Relaxed structures from a DFT study of an O vacancy holding one H in amorphous In-Ga-Zn oxide (In:Ga:Zn = 2:3:1)

They can include metastable forms and reference structures, such as a clean host or a free molecule. Learned potentials proposed many of the starting structures, and made any amorphous part.

A periodic cell (Ga36HIn24O101Zn12, charge +1), relaxed in r2SCAN:
174
Lattice="13.0351 0 0 0 13.0351 0 0 0 13.0351" pbc="T T T"
Ga 1.678 1.081 0.033
O 0.684 7.91 0.035
Ga 8.609 4.303 0.096
O 11.31 6.877 0.234
Ga 5.518 3.339 0.298
O 5.619 9.907 0.256
O 3.517 0.908 0.368
O 6.794 4.633 0.488
Ga 3.584 5.641 0.487
Ga 0.11 6.17 0.597
O 8.41 0.087 0.977
O 12.525 4.343 1.049
O 8.526 10.305 0.971
In 6.799 11.553 1.041
Ga 4.344 8.78 1.187
In 0.276 11.113 1.229
Zn 9.733 6.649 1.345
O 8.018 7.574 1.298
O 11.696 9.7 1.276
O 1.945 5.604 1.363
Ga 12.037 1.267 1.505
O 0.79 1.708 1.541
O 9.567 4.754 1.572
In 9.981 11.605 1.84
O 11.803 12.515 1.777
O 5.462 2.557 1.975
O 4.543 5.434 2.049
In 6.444 6.277 1.976
Ga 4.291 1.086 2.053
Zn 7.24 1.307 2.15
In 1.23 3.676 2.125
O 5.789 12.966 2.128
O 2.896 8.727 2.378
O 5.666 8.212 2.494
O 12.932 6.853 2.56
O 10.991 2.19 2.697
In 11.167 4.28 2.801
O 2.917 2.762 2.944
In 11.629 8.448 2.923
In 8.261 9.088 2.896
In 1.921 7.054 3.047
O 1.202 11.346 3.06
Zn 4.461 3.95 3.213
O 9.833 7.418 3.222
O 7.233 10.921 3.216
O 8.117 2.382 3.417
O 10.105 10.127 3.421
O 3.712 0.275 3.611
O 9.432 12.846 3.566
O 7.227 5.5 3.716
O 0.008 4.068 3.775
Ga 9.704 1.582 3.867
In 2.632 10.115 3.991
Zn 5.328 12.128 4.028
Ga 2.586 1.507 4.313
Zn 5.6 8.77 4.387
O 12.484 9.516 4.433
Zn 7.144 3.671 4.454
O 4.577 10.413 4.465
Ga 8.151 11.942 4.477
O 0.854 0.975 4.572
O 2.326 5.648 4.571
Ga 0.528 12.2 4.612
O 10.218 4.842 4.671
In 8.754 6.397 4.698
O 5.236 3.666 4.908
O 7.645 8.564 4.91
O 2.079 8.3 5.037
Ga 0.624 5.124 5.107
Ga 10.97 10.536 5.116
O 11.826 12.172 5.194
O 6.76 12.888 5.186
O 10.3 1.961 5.582
O 5.228 7.335 5.712
O 1.833 11.274 5.672
O 9.144 10.979 5.761
O 12.779 6.537 5.94
O 2.687 2.32 5.968
Zn 0.56 2.143 6.135
Ga 9.885 3.686 6.079
In 3.254 6.912 6.143
In 0.231 8.636 6.092
O 8.048 3.739 6.246
Ga 4.066 3.51 6.251
Ga 7.934 9.699 6.38
Zn 11.104 0.4 6.521
O 0.34 4.062 6.611
O 8.251 6.68 6.729
O 6.45 10.675 6.835
O 11.537 9.813 6.873
O 4.441 12.862 6.86
Ga 3.099 11.553 6.98
Ga 6.265 12.592 6.976
O 3.304 4.974 7.126
Ga 6.382 6.96 7.084
O 12.598 1.162 7.411
Ga 12.112 5.723 7.499
O 10.686 4.468 7.592
O 7.135 1.027 7.838
O 4.849 2.773 7.756
In 6.819 3.335 7.819
Ga 9.415 7.426 7.929
O 8.917 9.26 7.942
O 3.646 9.995 7.854
O 9.943 12.688 7.938
O 5.963 5.43 8.044
O 0.968 8.612 8.012
Zn 10.268 10.827 7.981
O 11.197 7.271 8.054
O 3.498 7.28 8.241
In 1.658 4.207 8.256
O 6.334 8.384 8.313
In 3.622 1.223 8.376
Ga 5.421 10.022 8.375
O 2.412 12.544 8.382
Ga 8.695 0.668 8.691
H 9.46 2.156 8.721
O 1.794 2.247 8.793
O 0.291 5.613 8.923
Ga 4.241 5.673 8.902
Ga 2.582 8.757 9.019
In 12.24 8.962 9.001
Ga 0.209 1.34 9.085
O 5.977 11.688 9.092
In 10.461 3.492 9.446
O 8.826 6.982 9.613
O 7.63 3.748 9.715
Zn 7.688 8.774 9.662
O 11.285 10.638 9.739
O 2.981 4.595 9.849
O 12.114 2.405 10.071
Ga 2.122 11.883 10.05
O 0.556 12.903 10.13
O 1.78 10.102 10.169
In 7.247 5.753 10.437
O 8.162 0.419 10.495
O 3.965 1.735 10.464
O 5.157 6.059 10.498
Ga 0.668 6.487 10.542
O 4.628 9.352 10.456
O 2.115 7.657 10.613
Ga 7.004 11.931 10.566
O 12.226 7.692 10.697
O 7.97 10.366 10.835
Zn 7.303 2.324 10.984
O 11.004 4.688 10.957
Ga 3.034 3.241 11.099
Zn 9.89 10.494 11.084
In 10.38 6.653 11.206
O 3.53 12.141 11.207
Ga 4.989 7.721 11.266
O 6.861 7.827 11.291
In 12.352 11.971 11.395
Ga 4.595 0.606 11.831
O 1.51 2.542 11.932
O 0.595 5.318 11.921
O 10.042 8.732 11.933
Ga 1.654 9.058 11.886
Ga 4.415 10.612 11.877
In 12.511 3.469 11.965
O 8.647 5.765 12.009
O 5.901 12.179 12.047
O 10.444 12.042 12.137
O 8.786 2.743 12.195
O 13.032 10.14 12.163
O 5.951 1.914 12.253
In 9.586 0.876 12.461
O 3.932 4.055 12.607
Ga 11.933 8.651 12.723
In 7.982 8.832 12.654
O 11.503 1.723 12.822
O 0.865 12.52 12.827
O 3.071 9.756 12.877
O 4.339 7.263 12.985

A periodic cell (Ga36HIn24O101Zn12, charge +1), relaxed in HSE06:
174
Lattice="13.0351 0 0 0 13.0351 0 0 0 13.0351" pbc="T T T"
Ga 1.669 1.077 0.04
Ga 8.606 4.29 0.127
O 11.3 6.872 0.225
Ga 5.517 3.356 0.309
O 5.558 9.955 0.307
O 3.503 0.881 0.372
O 6.796 4.646 0.503
Ga 3.586 5.649 0.486
Ga 0.104 6.172 0.589
O 8.432 0.076 0.989
O 8.532 10.319 0.96
In 6.795 11.541 1.044
O 12.521 4.353 1.052
Ga 4.317 8.78 1.192
In 0.238 11.136 1.237
O 8.026 7.595 1.33
O 11.738 9.678 1.274
O 1.947 5.608 1.355
Zn 9.736 6.643 1.364
Ga 12.018 1.279 1.501
O 0.767 1.721 1.531
O 9.579 4.752 1.588
O 11.746 12.525 1.732
In 9.921 11.654 1.9
Ga 4.31 1.066 2.029
O 5.45 2.549 1.969
O 4.558 5.417 2.026
In 6.441 6.287 1.991
In 1.212 3.69 2.114
O 5.808 12.959 2.134
Zn 7.245 1.31 2.154
O 2.869 8.728 2.38
O 12.944 6.877 2.536
O 5.626 8.184 2.482
O 10.987 2.188 2.719
In 11.163 4.269 2.812
O 2.885 2.785 2.923
In 11.649 8.456 2.919
In 8.305 9.1 2.905
In 1.913 7.057 3.036
O 1.174 11.333 3.066
Zn 4.442 3.939 3.2
O 9.858 7.437 3.236
O 7.279 10.918 3.206
O 8.106 2.389 3.43
O 10.127 10.148 3.414
O 3.706 0.295 3.585
O 9.415 12.863 3.616
O 7.244 5.518 3.713
O 0.004 4.104 3.759
Ga 9.689 1.599 3.885
In 2.62 10.112 3.987
Zn 5.305 12.149 4.043
Ga 2.57 1.522 4.272
Zn 5.603 8.778 4.362
O 12.475 9.498 4.445
O 4.566 10.418 4.41
Zn 7.136 3.69 4.472
Ga 8.139 11.933 4.504
O 0.858 0.968 4.577
O 2.326 5.673 4.555
Ga 0.537 12.2 4.624
O 10.196 4.845 4.668
In 8.759 6.415 4.691
O 5.225 3.695 4.895
O 7.657 8.572 4.896
O 2.081 8.308 5.047
Ga 0.645 5.119 5.107
Ga 10.979 10.534 5.124
O 11.841 12.162 5.215
O 6.746 12.866 5.202
O 10.286 1.973 5.593
O 5.222 7.367 5.713
O 1.856 11.285 5.667
O 9.145 10.961 5.764
O 2.693 2.336 5.916
O 12.8 6.535 5.932
Ga 9.864 3.694 6.075
In 3.265 6.91 6.124
In 0.232 8.624 6.085
Zn 0.61 2.133 6.165
Ga 4.063 3.515 6.238
O 8.037 3.737 6.277
Ga 7.937 9.684 6.387
Zn 11.112 0.415 6.525
O 0.368 4.068 6.607
O 8.238 6.693 6.716
O 6.456 10.663 6.839
O 11.528 9.799 6.867
O 4.452 12.851 6.881
Ga 3.103 11.555 6.99
Ga 6.273 12.581 7
O 3.288 4.975 7.103
Ga 6.37 6.967 7.079
O 12.593 1.19 7.43
Ga 12.13 5.723 7.477
O 10.722 4.452 7.563
O 4.853 2.754 7.719
O 7.147 1.025 7.836
In 6.798 3.358 7.842
Ga 9.39 7.408 7.942
O 8.914 9.242 7.944
O 3.645 10 7.869
O 9.939 12.709 7.944
O 5.917 5.431 7.989
O 11.173 7.246 8.018
O 0.932 8.622 8.008
Zn 10.268 10.838 7.97
O 3.472 7.276 8.219
In 1.678 4.215 8.256
O 6.332 8.381 8.322
In 3.657 1.22 8.384
Ga 5.422 10.019 8.38
O 2.431 12.553 8.389
Ga 8.689 0.673 8.709
O 1.83 2.242 8.723
H 9.417 2.213 8.848
O 0.28 5.584 8.92
Ga 4.246 5.694 8.897
Ga 2.548 8.743 8.995
In 12.19 8.922 8.971
Ga 0.281 1.307 9.076
O 6 11.679 9.086
In 10.646 3.449 9.374
O 8.819 6.957 9.628
Zn 7.679 8.756 9.683
O 11.288 10.607 9.712
O 7.457 3.759 9.766
O 3.011 4.579 9.835
Ga 2.159 11.867 10.046
O 12.232 2.397 10.083
O 0.59 12.877 10.129
O 1.818 10.095 10.164
O 8.143 0.417 10.497
O 3.961 1.722 10.465
In 7.254 5.743 10.495
O 5.183 6.108 10.47
Ga 0.646 6.479 10.536
O 4.68 9.369 10.489
O 2.079 7.653 10.581
Ga 7.003 11.917 10.576
O 12.192 7.654 10.657
O 7.977 10.358 10.837
O 10.991 4.633 10.944
Zn 7.287 2.306 11.009
Ga 3.057 3.241 11.106
Zn 9.896 10.502 11.068
In 10.393 6.607 11.213
O 3.54 12.135 11.222
Ga 5.02 7.74 11.287
O 6.89 7.823 11.348
In 12.373 11.939 11.361
Ga 4.595 0.601 11.842
O 1.533 2.544 11.944
O 0.575 5.311 11.913
O 10.066 8.732 11.92
Ga 1.645 9.05 11.863
Ga 4.401 10.606 11.903
In 12.524 3.468 11.982
O 8.669 5.749 12.035
O 10.461 12.1 12.021
O 13.024 10.128 12.14
O 5.915 12.186 12.053
O 5.914 1.92 12.273
O 8.722 2.708 12.277
In 9.594 0.877 12.467
O 3.947 4.076 12.594
Ga 11.932 8.645 12.716
In 8.055 8.818 12.666
O 11.474 1.772 12.838
O 0.829 12.527 12.841
O 3.046 9.735 12.866
O 4.327 7.27 12.979
O 0.666 7.888 13.016

A periodic cell (Ga36HIn24O101Zn12, net moment 1 μB), relaxed in r2SCAN:
174
Lattice="13.0351 0 0 0 13.0351 0 0 0 13.0351" pbc="T T T"
Ga 1.688 1.066 0.047
O 0.667 7.909 0.005
Ga 8.574 4.335 0.167
O 11.3 6.86 0.205
Ga 5.537 3.365 0.328
O 5.595 9.921 0.274
O 3.52 0.876 0.392
O 6.749 4.72 0.512
Ga 3.59 5.663 0.514
Ga 0.103 6.175 0.587
O 8.468 0.059 0.878
O 12.524 4.348 1.03
O 8.522 10.283 0.952
In 6.819 11.559 1.007
Ga 4.334 8.792 1.198
O 11.694 9.695 1.236
In 0.275 11.11 1.208
O 1.932 5.614 1.348
Zn 9.742 6.676 1.349
O 8.015 7.58 1.317
Ga 12.032 1.277 1.453
O 0.789 1.691 1.545
O 9.559 4.796 1.623
In 9.986 11.628 1.753
O 11.82 12.526 1.758
Ga 4.357 1.105 2.039
Zn 7.349 1.326 2.018
O 5.49 2.599 2.003
In 6.42 6.309 2.014
In 1.224 3.672 2.087
O 4.497 5.496 2.109
O 5.859 13.002 2.1
O 2.885 8.713 2.387
O 12.928 6.869 2.542
O 5.658 8.241 2.509
O 10.991 2.204 2.648
In 11.183 4.291 2.801
O 2.927 2.77 2.871
In 11.63 8.469 2.899
In 8.274 9.107 2.894
In 1.917 7.033 3.06
O 1.191 11.312 3.053
Zn 4.441 3.97 3.23
O 9.839 7.439 3.235
O 7.235 10.933 3.205
O 8.125 2.392 3.373
O 10.12 10.159 3.385
O 9.435 12.861 3.51
O 3.75 0.283 3.578
O 7.222 5.502 3.726
Ga 9.711 1.594 3.828
O 0.029 4.077 3.757
In 2.634 10.102 3.999
Zn 5.362 12.14 4.014
Ga 2.585 1.51 4.23
Zn 7.13 3.65 4.433
Zn 5.605 8.789 4.405
O 12.473 9.491 4.445
Ga 8.179 11.955 4.448
O 0.867 0.963 4.536
O 4.579 10.433 4.47
O 2.333 5.632 4.585
Ga 0.534 12.199 4.598
O 10.233 4.836 4.681
In 8.766 6.379 4.693
O 5.23 3.708 4.92
O 7.648 8.581 4.906
O 2.072 8.286 5.046
Ga 0.642 5.077 5.134
Ga 10.978 10.539 5.1
O 11.833 12.169 5.18
O 6.795 12.892 5.182
O 10.308 1.958 5.544
O 5.215 7.345 5.718
O 9.165 10.989 5.747
O 1.856 11.293 5.659
O 2.684 2.371 5.843
O 12.779 6.496 5.943
Ga 9.883 3.67 6.086
In 0.211 8.587 6.095
Zn 0.649 2.102 6.157
O 8.043 3.741 6.222
In 3.247 6.886 6.158
Ga 4.054 3.51 6.261
Ga 7.962 9.703 6.376
Zn 11.099 0.411 6.505
O 0.334 4.026 6.632
O 8.238 6.683 6.718
O 6.493 10.69 6.849
O 4.491 12.852 6.845
O 11.53 9.822 6.881
Ga 3.131 11.552 6.962
Ga 6.33 12.61 6.98
Ga 6.371 6.954 7.085
O 3.269 4.949 7.17
O 12.645 1.082 7.378
Ga 12.095 5.668 7.503
O 10.684 4.407 7.612
O 4.881 2.755 7.729
In 6.849 3.325 7.828
O 3.656 9.974 7.82
O 7.193 1.046 7.852
Ga 9.399 7.408 7.931
O 8.932 9.255 7.94
O 9.933 12.749 7.947
O 5.951 5.424 8.037
O 11.183 7.244 8.017
O 0.952 8.634 8.014
Zn 10.264 10.883 7.971
O 3.493 7.274 8.246
In 1.6 4.152 8.334
O 6.334 8.387 8.309
In 3.753 1.165 8.409
Ga 5.426 10.026 8.354
O 2.474 12.517 8.394
O 1.922 2.163 8.58
Ga 8.793 0.847 8.755
Ga 4.221 5.649 8.897
O 0.326 5.678 8.885
Ga 0.34 1.314 9.012
Ga 2.577 8.758 9.004
In 12.19 8.95 8.967
O 5.913 11.699 9.088
In 10.518 3.198 9.395
O 8.814 6.961 9.615
Zn 7.688 8.761 9.661
O 11.275 10.646 9.728
O 12.534 2.723 9.834
O 7.518 3.716 9.78
O 2.971 4.566 9.877
Ga 2.137 11.875 10.055
O 0.575 12.914 10.125
O 1.798 10.1 10.164
H 10.185 1.545 10.413
O 8.069 0.424 10.492
O 3.977 1.725 10.484
In 7.237 5.731 10.459
O 5.139 6.058 10.492
Ga 0.673 6.511 10.519
O 4.625 9.353 10.467
Ga 6.979 11.928 10.535
O 2.123 7.664 10.609
O 12.198 7.674 10.668
O 7.96 10.367 10.81
O 10.909 4.539 10.918
Zn 7.281 2.304 11.058
Ga 3.082 3.243 11.148
Zn 9.879 10.491 11.083
In 10.399 6.543 11.175
O 3.521 12.138 11.229
Ga 4.979 7.717 11.262
O 6.853 7.816 11.293
In 12.354 11.961 11.367
Ga 4.59 0.591 11.859
In 12.545 3.488 11.89
O 0.57 5.342 11.896
O 10.04 8.705 11.891
Ga 1.652 9.063 11.877
Ga 4.411 10.608 11.889
O 1.557 2.548 11.969
O 8.645 5.763 12.034
O 5.893 12.165 12.039
O 13.027 10.13 12.128
O 10.469 12.001 12.172
In 9.631 0.906 12.3
O 5.897 1.91 12.308
O 8.57 2.675 12.501
O 3.95 4.08 12.639
In 8.011 8.793 12.643
O 11.568 1.73 12.746
Ga 11.915 8.638 12.675
O 0.876 12.507 12.805
O 3.052 9.761 12.887
O 4.339 7.276 12.992

A periodic cell (Ga36HIn24O101Zn12, net moment 1 μB), relaxed in HSE06:
174
Lattice="13.0351 0 0 0 13.0351 0 0 0 13.0351" pbc="T T T"
Ga 1.679 1.071 0.045
Ga 8.572 4.324 0.176
O 11.293 6.861 0.205
Ga 5.526 3.377 0.319
O 5.535 9.969 0.322
O 3.51 0.867 0.383
O 6.755 4.714 0.519
Ga 3.586 5.664 0.51
Ga 0.096 6.17 0.582
O 8.479 0.057 0.883
O 8.527 10.298 0.943
O 12.519 4.355 1.039
In 6.814 11.549 1.005
Ga 4.309 8.789 1.204
O 11.742 9.68 1.24
In 0.249 11.135 1.223
O 1.934 5.613 1.349
O 8.025 7.598 1.342
Zn 9.746 6.666 1.369
Ga 12.021 1.289 1.456
O 0.775 1.708 1.532
O 9.568 4.787 1.621
O 11.78 12.536 1.734
In 9.943 11.669 1.802
Ga 4.371 1.076 2.012
Zn 7.352 1.322 2.028
O 5.466 2.584 1.977
In 6.422 6.31 2.017
In 1.205 3.684 2.093
O 4.52 5.468 2.077
O 5.873 12.992 2.1
O 2.865 8.71 2.398
O 12.937 6.889 2.525
O 5.624 8.206 2.494
O 10.993 2.2 2.673
In 11.172 4.278 2.808
O 2.889 2.801 2.892
In 11.648 8.475 2.897
In 8.315 9.119 2.901
In 1.904 7.036 3.051
O 1.174 11.304 3.064
Zn 4.435 3.951 3.21
O 9.864 7.452 3.246
O 7.27 10.928 3.195
O 8.12 2.394 3.381
O 10.141 10.175 3.373
O 9.415 12.875 3.542
O 3.752 0.304 3.558
O 0.013 4.114 3.748
O 7.245 5.519 3.718
Ga 9.702 1.606 3.848
In 2.622 10.095 4.004
Zn 5.343 12.15 4.028
Ga 2.595 1.524 4.226
Zn 7.139 3.67 4.447
Zn 5.611 8.788 4.377
O 4.571 10.427 4.416
O 0.889 0.964 4.549
O 12.464 9.47 4.457
Ga 8.166 11.948 4.465
O 2.315 5.665 4.581
Ga 0.55 12.206 4.612
O 10.213 4.833 4.679
In 8.776 6.393 4.687
O 5.233 3.72 4.899
O 7.66 8.585 4.887
Ga 0.639 5.083 5.136
O 2.067 8.296 5.063
Ga 10.989 10.538 5.105
O 11.85 12.163 5.192
O 6.782 12.874 5.196
O 10.301 1.966 5.556
O 5.216 7.366 5.722
O 9.167 10.973 5.735
O 1.883 11.308 5.655
O 2.729 2.344 5.858
O 12.777 6.487 5.961
Ga 9.877 3.676 6.095
In 3.258 6.893 6.141
In 0.202 8.569 6.096
Zn 0.689 2.092 6.184
O 8.042 3.74 6.247
Ga 4.082 3.512 6.251
Ga 7.965 9.694 6.37
Zn 11.114 0.423 6.514
O 0.373 4.019 6.621
O 8.237 6.701 6.705
O 6.492 10.677 6.83
O 11.522 9.804 6.871
O 4.497 12.848 6.873
Ga 3.131 11.56 6.978
Ga 6.332 12.602 7.003
O 3.289 4.957 7.137
Ga 6.371 6.957 7.082
O 12.667 1.073 7.389
Ga 12.094 5.667 7.517
O 10.707 4.392 7.609
O 4.9 2.748 7.714
In 6.856 3.323 7.847
O 3.655 9.985 7.835
O 7.214 1.041 7.851
Ga 9.383 7.408 7.94
O 8.923 9.248 7.933
O 9.938 12.747 7.946
O 5.94 5.426 8.012
O 11.164 7.232 8.014
O 0.926 8.641 8.011
Zn 10.272 10.877 7.966
O 3.474 7.271 8.228
In 1.646 4.183 8.299
O 6.331 8.384 8.316
Ga 5.432 10.023 8.333
In 3.731 1.195 8.389
O 2.478 12.538 8.396
O 1.904 2.193 8.591
Ga 8.796 0.825 8.768
O 0.326 5.647 8.89
Ga 4.242 5.672 8.894
Ga 0.341 1.311 9.028
Ga 2.552 8.749 8.989
In 12.168 8.922 8.959
O 5.956 11.677 9.069
In 10.519 3.2 9.396
O 8.807 6.957 9.625
Zn 7.674 8.756 9.68
O 11.28 10.615 9.711
O 7.477 3.731 9.795
O 12.478 2.649 9.886
O 3.009 4.56 9.851
Ga 2.158 11.873 10.047
O 0.593 12.9 10.127
O 1.827 10.101 10.157
H 10.108 1.547 10.391
O 8.056 0.414 10.488
O 3.961 1.715 10.468
In 7.249 5.732 10.484
O 5.173 6.097 10.475
Ga 0.653 6.499 10.523
O 4.656 9.359 10.506
Ga 6.977 11.912 10.543
O 12.176 7.646 10.646
O 2.088 7.663 10.583
O 7.97 10.362 10.817
O 10.915 4.541 10.903
Zn 7.288 2.292 11.06
Ga 3.084 3.24 11.133
Zn 9.887 10.5 11.077
In 10.404 6.53 11.187
O 3.523 12.133 11.238
Ga 5.01 7.732 11.289
O 6.88 7.819 11.343
In 12.373 11.934 11.345
Ga 4.587 0.592 11.848
In 12.536 3.482 11.892
O 0.555 5.326 11.893
O 10.063 8.711 11.893
Ga 1.644 9.056 11.859
Ga 4.388 10.603 11.912
O 1.56 2.545 11.959
O 8.657 5.751 12.042
O 5.899 12.174 12.038
O 13.026 10.118 12.11
O 10.49 12.039 12.101
In 9.641 0.911 12.302
O 5.87 1.931 12.286
O 8.566 2.667 12.508
O 3.95 4.095 12.615
Ga 11.924 8.633 12.678
In 8.072 8.783 12.656
O 11.538 1.77 12.771
O 0.848 12.515 12.823
O 3.025 9.745 12.884
O 4.323 7.28 12.989
O 0.657 7.883 12.998

A periodic cell (Ga36HIn24O101Zn12, charge -1), relaxed in r2SCAN:
174
Lattice="13.0351 0 0 0 13.0351 0 0 0 13.0351" pbc="T T T"
Ga 1.738 1.08 0.001
O 5.676 9.956 0.008
O 0.656 7.896 0.058
Ga 5.494 3.468 0.241
O 3.59 0.963 0.308
Ga 8.47 4.42 0.344
O 11.295 6.841 0.271
O 6.644 4.866 0.555
Ga 3.531 5.669 0.579
Ga 0.075 6.155 0.618
In 6.877 11.657 0.843
O 8.582 0.036 0.909
O 8.514 10.294 0.993
O 12.505 4.336 1.055
Ga 4.306 8.891 1.068
In 0.3 11.12 1.226
O 7.968 7.625 1.348
O 11.688 9.715 1.299
O 1.874 5.625 1.385
Zn 9.715 6.774 1.386
Ga 12.085 1.279 1.488
O 0.843 1.694 1.518
Zn 7.476 1.523 1.77
O 9.506 4.908 1.751
In 10.026 11.604 1.776
O 11.854 12.531 1.766
O 5.468 2.688 1.91
O 5.955 0.069 1.97
Ga 4.427 1.138 1.962
In 1.22 3.665 2.119
In 6.329 6.421 2.065
O 4.407 5.599 2.205
O 2.869 8.8 2.332
O 5.615 8.403 2.445
O 12.908 6.904 2.607
O 11.024 2.207 2.656
In 11.182 4.292 2.799
In 8.22 9.172 2.949
O 2.915 2.819 2.967
In 11.605 8.495 2.974
In 1.917 7.109 3.051
O 1.194 11.348 3.078
Zn 4.454 3.994 3.207
O 7.208 11.03 3.184
O 8.156 2.421 3.322
O 9.777 7.508 3.3
O 3.827 0.304 3.498
O 10.096 10.187 3.451
O 9.508 12.876 3.523
Ga 9.723 1.615 3.827
O 0.017 4.095 3.759
O 7.164 5.558 3.751
Zn 5.457 12.134 3.839
In 2.66 10.155 3.994
Ga 2.68 1.489 4.268
Zn 7.158 3.647 4.4
Zn 5.566 8.855 4.404
Ga 8.221 11.992 4.417
O 0.94 0.979 4.534
O 12.467 9.537 4.491
O 4.59 10.52 4.524
O 2.318 5.691 4.571
Ga 0.529 12.227 4.634
O 10.28 4.786 4.694
In 8.819 6.266 4.673
O 5.268 3.61 4.863
O 2.097 8.341 5.032
O 7.509 8.801 4.991
Ga 0.634 5.115 5.113
O 6.812 12.96 5.095
Ga 10.976 10.599 5.163
O 11.831 12.229 5.213
O 10.32 1.968 5.54
O 5.205 7.339 5.655
O 1.872 11.323 5.673
O 9.145 11.072 5.782
O 2.832 2.204 5.972
O 12.838 6.539 5.978
Zn 0.659 2.075 6.147
In 3.247 6.897 6.141
In 0.258 8.661 6.132
Ga 9.912 3.657 6.162
O 8.054 3.796 6.186
Ga 4.163 3.459 6.255
Ga 7.92 9.836 6.486
Zn 11.02 0.453 6.597
O 0.43 3.981 6.553
O 8.307 6.76 6.655
Ga 6.349 12.802 6.848
O 11.582 9.906 6.922
O 4.519 12.863 6.946
Ga 6.423 6.944 6.977
Ga 3.149 11.549 6.984
O 3.346 4.911 7.095
O 6.598 10.946 7.207
O 12.667 1.036 7.359
Ga 12.073 5.782 7.517
O 10.717 4.551 7.585
O 4.966 2.766 7.769
O 3.657 9.934 7.763
O 7.209 1.025 7.932
In 6.982 3.266 7.862
Ga 9.424 7.483 7.926
H 9.463 2.445 8.044
O 6.019 5.434 7.971
O 11.213 7.368 8.014
O 1.012 8.615 8.045
O 8.96 9.322 7.979
Zn 10.326 10.912 8.051
O 9.94 12.756 8.062
In 1.651 4.214 8.233
O 3.481 7.19 8.229
O 6.42 8.41 8.163
In 3.628 1.259 8.341
Ga 5.393 9.951 8.341
O 2.483 12.517 8.406
O 1.788 2.23 8.678
Ga 4.294 5.58 8.829
O 0.281 5.614 8.898
Ga 0.225 1.308 9.042
In 12.283 8.981 9.028
Ga 8.521 0.264 9.088
Ga 2.654 8.689 9.106
In 10.306 3.237 9.392
O 8.845 7.008 9.615
Zn 7.67 8.771 9.661
O 7.706 3.826 9.758
O 2.987 4.549 9.814
O 11.325 10.627 9.809
O 5.616 10.943 9.872
O 12.158 2.414 9.983
Ga 2.189 11.901 10.095
O 0.616 12.918 10.146
O 1.795 10.12 10.187
O 4.269 8.904 10.346
O 3.87 1.677 10.445
In 7.288 5.763 10.432
Ga 7.127 11.835 10.437
O 9.084 1.504 10.464
O 5.177 5.851 10.482
Ga 0.583 6.461 10.528
O 1.989 7.618 10.629
O 12.152 7.657 10.695
O 10.868 4.544 10.894
O 8.037 10.23 10.942
Ga 3.048 3.236 11.106
Zn 7.504 2.49 11.169
In 10.373 6.552 11.237
Zn 9.934 10.441 11.18
Ga 4.918 7.481 11.265
O 6.776 7.774 11.253
O 3.619 12.109 11.252
In 12.393 11.95 11.371
Ga 4.495 10.451 11.508
Ga 4.704 0.62 11.775
O 1.51 2.549 11.916
In 12.49 3.462 11.862
O 0.506 5.308 11.914
Ga 1.643 9.037 11.891
O 10.037 8.669 12.018
O 6.232 12.509 11.977
O 5.861 2.175 12.055
O 8.631 5.72 12.074
O 0.005 10.121 12.194
O 10.507 12.034 12.162
In 9.684 0.959 12.418
O 3.842 4.117 12.654
In 7.885 8.829 12.658
O 11.559 1.764 12.806
Ga 11.903 8.632 12.751
O 3.14 9.732 12.764
O 0.925 12.508 12.815
O 8.397 2.635 13.02
O 4.333 7.233 13.023
